Relaxed structures: Ccce AuSn4(001) on P63/mmc BN(0001)

1 cell of AuSn4(001) on 7 of BN(0001), with [1-10] along [5-4-10]; the film is strained by +1.3% and −2.9% in the plane and +1.0% along its normal. The learned potential PET-MAD placed the film on the substrate, for up to three pairs of terminations. DFT then relaxed up to 6 Å on each side of the interface, with the rest of the substrate held and the rest of the film rigid, and the same atoms of each slab alone.

The strained slab of Ccce AuSn4(001) alone (4 Au and 16 Sn atoms), relaxed in r2SCAN+rVV10:
20
Lattice="-1.2511 6.5011 0 -5.0046 -4.3341 0 0 0 25.6" pbc="T T F"
Sn -5.019 -3.409 6.774
Sn -4.683 -0.198 6.783
Au -2.342 0.349 8.11
Sn -3.148 -2.301 8.827
Sn -1.536 2.998 8.836
Sn -0.48 -0.029 10.127
Sn -4.197 0.718 10.133
Au -4.836 -1.825 11.179
Sn -2.173 -1.476 12.236
Sn -2.496 2.162 12.234
Sn -4.678 -3.639 13.359
Sn -4.998 -0.005 13.359
Au -2.329 0.347 14.44
Sn -2.981 -2.194 15.457
Sn -1.698 2.889 15.456
Sn -4.072 0.834 16.742
Sn -0.623 -0.134 16.762
Au -4.841 -1.817 17.464
Sn -2.485 -1.329 18.785
Sn -2.214 2.039 18.758
